Computed properties of Sr4SbBiO (I4mm)

This crystal was derived from Ba4SbBiO (I4mm; itself a constructed crystal) by replacing Ba by Sr.

Method
HSE06: hybrid DFT (VASP), gave the structure
r2SCAN: meta-GGA DFT (VASP), relaxed for itself
MACE-MPA-0: machine-learned potential, relaxed for itself

Computing times, on virtual CPUs of a shared Intel Xeon server
Method | k-points | One run
HSE06 (VASP) | 3×3×3 | 5 min on 8 CPUs
r2SCAN (VASP) | 5×5×5 | 4.3 min on 1 CPU
r2SCAN+D4 (VASP) | 5×5×5 | 4.6 min on 1 CPU
HLE17 (VASP) | 5×5×5 | 7.6 min on 1 CPU
DSH (VASP) | 3×3×3 | 3.4 min on 6 CPUs
MACE-MPA-0 | n/a | under 1 s on 1 CPU
One run is the wall time to compute the 7-atom cell from scratch, at fixed geometry with those k-points, plus any analysis of its bands, orbitals and charges, which differs between methods. One run of DSH (VASP) leaves out the run for its permittivity. Semilocal runs correct the energies, forces and stresses of HSE06 (VASP) for a coarse k-mesh, and a single run's time leaves them out.

Spin-orbit coupling is left out of the properties listed below, though the crystal holds Bi and Sb. The HSE06 k-mesh is coarse, which can put its gap about 0.05 eV off.

Structure
data_Sr4SbBiO
_symmetry_space_group_name_H-M 'I4mm'
_symmetry_Int_Tables_number 107
_cell_length_a 4.986
_cell_length_b 4.986
_cell_length_c 17.671
_cell_angle_alpha 90
_cell_angle_beta 90
_cell_angle_gamma 90
loop_
_atom_site_label
_atom_site_fract_x
_atom_site_fract_y
_atom_site_fract_z
O1 0 0 0.8522
Sb1 0 0 0.4726
Sr1 0 0 0.9987
Sr2 0 0 0.6582
Sr3 0 0.5 0.3385
Bi1 0 0 0.1974

Stability
At 0 K, MACE-MPA-0 finds a vibration that is very soft or unstable.

Properties
Property | HSE06 | r2SCAN | MACE-MPA-0
Band gap (eV) | 1.57 | 1.34 | n/a
Formation energy (eV/atom) | −1.659 | −1.779 | −1.569
Volume per atom (Å³) | 31.38 | 31.46 | 31.55
Bulk modulus (GPa) | n/a | n/a | 40
Harmonic-mean electron mass (m_e) | n/a | 0.238 | n/a
Harmonic-mean hole mass (m_e) | n/a | 0.29 | n/a

In HSE06 the gap is indirect; the valence edge is mainly Sb p and Bi p. PBEsol in the program VASP disagrees on the band gap, giving 0.89 eV.